Relaxed surfaces of CoZn3 (P63/mmc)

Miller indices refer to the conventional cell with roughly a = 5.3 Å, c = 4.2 Å. A slab's termination, or an adsorbate's site, needn't be the most stable one. Unless it was free, the lattice is the bulk crystal's, which may come from another functional.

A (10-11) slab (16 Co and 48 Zn atoms), relaxed in r2SCAN:
64
Lattice="5.2744 0 0 0 12.4804 0 0 0 26.003" pbc="T T F"
Zn 1.287 1.171 7.22
Zn 3.988 1.171 7.22
Zn 1.35 7.411 7.22
Zn 3.924 7.411 7.22
Zn 0 3.365 7.893
Zn 2.637 9.606 7.893
Zn 2.637 5.476 8.226
Zn 0 11.716 8.226
Co 2.637 2.96 8.262
Co 0 9.2 8.262
Co 0 5.79 8.653
Co 2.637 12.03 8.653
Zn 1.304 1.484 9.816
Zn 3.97 1.484 9.816
Zn 1.333 7.724 9.816
Zn 3.941 7.724 9.816
Zn 1.335 4.124 10.067
Zn 3.939 4.124 10.067
Zn 1.302 10.365 10.067
Zn 3.972 10.365 10.067
Co 2.637 6.016 11.137
Co 0 12.257 11.137
Zn 0 6.078 11.194
Zn 2.637 12.318 11.194
Co 2.637 2.599 11.727
Co 0 8.84 11.727
Zn 0 2.535 11.757
Zn 2.637 8.775 11.757
Zn 1.353 4.508 12.826
Zn 3.921 4.508 12.826
Zn 1.284 10.748 12.826
Zn 3.991 10.748 12.826
Zn 1.284 0.839 13.177
Zn 3.991 0.839 13.177
Zn 1.353 7.079 13.177
Zn 3.921 7.079 13.177
Zn 2.637 2.811 14.246
Zn 0 9.051 14.246
Co 0 2.747 14.276
Co 2.637 8.987 14.276
Zn 0 5.509 14.809
Zn 2.637 11.749 14.809
Co 2.637 5.57 14.866
Co 0 11.81 14.866
Zn 1.302 1.222 15.936
Zn 3.972 1.222 15.936
Zn 1.335 7.462 15.936
Zn 3.939 7.462 15.936
Zn 1.333 3.863 16.187
Zn 3.941 3.863 16.187
Zn 1.304 10.103 16.187
Zn 3.97 10.103 16.187
Co 0 5.797 17.35
Co 2.637 12.037 17.35
Co 0 2.387 17.741
Co 2.637 8.627 17.741
Zn 2.637 6.111 17.777
Zn 0 12.351 17.777
Zn 2.637 1.981 18.11
Zn 0 8.221 18.11
Zn 1.35 4.175 18.782
Zn 3.924 4.175 18.782
Zn 1.287 10.416 18.782
Zn 3.988 10.416 18.782

A (20-21) slab (12 Co and 36 Zn atoms, net moment 0.4 μB), relaxed in r2SCAN:
48
Lattice="5.2744 0 0 2.6372 9.6523 0 0 0 24.4633" pbc="T T F"
Zn 5.274 3.898 6.991
Zn 2.637 1.421 7.103
Zn 3.941 8.861 7.062
Zn 6.608 8.861 7.062
Co 2.637 3.91 7.221
Zn 3.942 6.147 7.378
Zn 6.607 6.147 7.378
Co 5.274 1.344 7.505
Zn 5.274 7.672 9.009
Co 2.637 7.769 8.989
Zn 1.294 2.855 9.054
Zn 3.981 2.855 9.054
Zn 2.637 5.13 9.404
Zn 1.307 0.291 9.468
Zn 3.967 0.291 9.468
Co 5.274 5.024 9.455
Zn 3.976 6.623 11.01
Zn 6.572 6.623 11.01
Zn 2.637 1.803 11.078
Co 5.274 1.885 11.082
Zn 2.637 8.844 11.368
Co 5.274 8.752 11.356
Zn 1.29 4.05 11.476
Zn 3.985 4.05 11.476
Zn 1.348 0.702 12.988
Zn 3.927 0.702 12.988
Zn 2.637 5.56 13.096
Co 5.274 5.651 13.108
Co 2.637 2.866 13.382
Zn 5.274 2.948 13.385
Zn 3.976 7.78 13.454
Zn 6.572 7.78 13.454
Zn 1.33 4.461 14.996
Zn 3.944 4.461 14.996
Co 5.274 9.379 15.009
Zn 2.637 9.274 15.06
Zn 1.343 1.896 15.409
Zn 3.931 1.896 15.409
Co 2.637 6.635 15.475
Zn 5.274 6.732 15.454
Co 2.637 3.407 16.958
Zn 3.942 8.257 17.086
Zn 6.607 8.257 17.086
Co 5.274 0.841 17.242
Zn 5.274 3.331 17.36
Zn 3.941 5.543 17.402
Zn 6.608 5.543 17.402
Zn 2.637 0.854 17.472

A (11-21) slab (20 Co and 60 Zn atoms), relaxed in r2SCAN:
80
Lattice="9.1355 0 0 0 10.0061 0 0 0 24.1279" pbc="T T F"
Zn 3.59 2.092 7.051
Zn 7.745 4.574 7.14
Zn 8.158 7.095 7.051
Zn 3.177 9.577 7.14
Zn 8.524 1.925 7.183
Zn 3.957 6.928 7.183
Co 3.172 4.513 7.273
Co 7.739 9.516 7.273
Zn 5.43 3.789 7.904
Zn 0.862 8.792 7.904
Zn 6.139 1.288 8.042
Zn 0.902 3.779 7.95
Zn 1.571 6.292 8.042
Zn 5.47 8.782 7.95
Co 1.586 1.158 8.191
Co 6.154 6.161 8.191
Zn 3.024 3.079 9.35
Co 7.61 3.208 9.255
Zn 7.592 8.082 9.35
Co 3.042 8.211 9.255
Zn 3.895 0.623 9.389
Zn 8.393 0.622 9.351
Zn 3.825 5.625 9.351
Zn 8.463 5.626 9.389
Zn 0.747 2.446 10.293
Zn 5.409 2.424 10.328
Co 1.555 4.837 10.334
Zn 0.841 7.427 10.328
Zn 5.315 7.449 10.293
Co 6.123 9.84 10.334
Zn 6.159 4.937 10.413
Zn 1.591 9.94 10.413
Zn 7.575 1.727 11.522
Co 3.059 1.827 11.543
Zn 8.357 4.224 11.512
Zn 3.007 6.73 11.522
Co 7.627 6.83 11.543
Zn 3.79 9.227 11.512
Zn 3.826 4.238 11.597
Zn 8.394 9.241 11.597
Zn 5.309 1.041 12.531
Zn 0.742 6.044 12.531
Zn 0.778 1.054 12.616
Co 6.076 3.451 12.585
Zn 1.56 3.552 12.606
Zn 5.346 6.057 12.616
Co 1.509 8.454 12.585
Zn 6.128 8.555 12.606
Zn 2.977 0.341 13.715
Zn 7.544 5.345 13.715
Co 7.58 0.442 13.794
Zn 8.388 2.832 13.835
Zn 3.727 2.854 13.8
Co 3.012 5.445 13.794
Zn 3.821 7.836 13.835
Zn 8.294 7.857 13.8
Zn 5.241 4.655 14.739
Zn 0.673 9.659 14.739
Zn 6.111 2.2 14.778
Zn 0.743 4.656 14.777
Zn 1.543 7.203 14.778
Zn 5.311 9.659 14.777
Co 1.526 2.07 14.873
Co 6.093 7.073 14.873
Co 7.549 4.121 15.937
Co 2.981 9.124 15.937
Zn 2.997 3.99 16.086
Zn 7.564 8.993 16.086
Zn 3.706 1.489 16.224
Zn 8.233 1.499 16.178
Zn 3.666 6.503 16.178
Zn 8.274 6.492 16.224
Co 5.964 0.765 16.855
Zn 0.611 3.353 16.945
Co 1.396 5.768 16.855
Zn 5.179 8.356 16.945
Zn 1.391 0.704 16.988
Zn 5.959 5.707 16.988
Zn 5.545 3.186 17.077
Zn 0.977 8.189 17.077

A (22-41) slab (20 Co and 60 Zn atoms), relaxed in r2SCAN:
80
Lattice="9.1355 0 0 4.5678 8.9027 0 0 0 27.1795" pbc="T T F"
Zn 8.554 8.162 7.203
Zn 5.311 1.323 7.729
Zn 3.095 5.986 7.745
Co 7.711 5.915 7.85
Zn 6.215 7.876 8.231
Zn 3.943 3.432 8.275
Zn 8.184 3.506 8.265
Co 10.71 7.819 8.424
Zn 9.961 5.415 8.647
Zn 5.399 5.439 8.724
Zn 7.591 1.016 8.838
Co 3.128 1.034 8.962
Zn 1.609 3.052 9.391
Co 6.111 2.967 9.505
Zn 13.021 7.619 9.49
Zn 8.42 7.496 9.654
Zn 0.834 0.685 9.972
Co 3.052 5.146 10.111
Zn 5.395 0.62 10.214
Zn 7.552 5.054 10.219
Co 6.094 7.028 10.741
Zn 8.411 2.648 10.783
Zn 3.795 2.672 10.756
Zn 10.744 7.099 10.816
Zn 9.944 4.644 11.34
Zn 5.302 4.685 11.313
Zn 3.006 0.231 11.416
Co 7.639 0.323 11.425
Co 1.532 2.174 11.981
Zn 6.16 2.307 12.047
Zn 3.814 6.733 11.98
Zn 8.393 6.732 12.105
Zn 3.011 4.264 12.64
Zn 5.329 8.75 12.555
Co 7.606 4.38 12.652
Zn 9.924 8.727 12.684
Co 10.689 6.212 13.249
Zn 3.799 1.896 13.342
Zn 8.375 1.884 13.27
Zn 6.122 6.358 13.278
Zn 9.904 3.882 13.837
Zn 5.328 3.894 13.91
Zn 12.149 8.322 13.902
Co 7.582 8.469 13.93
Co 6.098 1.398 14.527
Zn 1.557 1.514 14.54
Zn 8.347 5.953 14.496
Zn 3.807 5.931 14.624
Zn 7.543 3.471 15.132
Zn 9.878 7.949 15.074
Co 3.036 3.604 15.198
Zn 5.322 7.948 15.2
Zn 3.76 1.134 15.839
Co 6.064 5.454 15.755
Zn 10.698 5.546 15.763
Zn 8.401 1.093 15.866
Zn 5.292 3.129 16.396
Zn 9.908 3.106 16.424
Zn 7.527 7.581 16.363
Co 12.177 7.653 16.439
Zn 6.152 0.724 16.96
Zn 8.308 5.157 16.965
Co 1.516 0.631 17.069
Zn 3.734 5.093 17.208
Zn 9.851 7.184 17.526
Co 7.593 2.811 17.675
Zn 5.25 7.062 17.689
Zn 2.958 2.726 17.789
Co 10.575 4.744 18.217
Zn 6.112 4.762 18.342
Zn 8.304 0.339 18.456
Zn 3.742 0.363 18.533
Co 7.562 6.862 18.755
Zn 5.519 2.271 18.915
Zn 9.76 2.346 18.904
Zn 12.056 6.805 18.949
Co 10.56 8.766 19.328
Zn 6.04 8.694 19.435
Zn 8.393 4.455 19.45
Zn 9.717 6.518 19.976
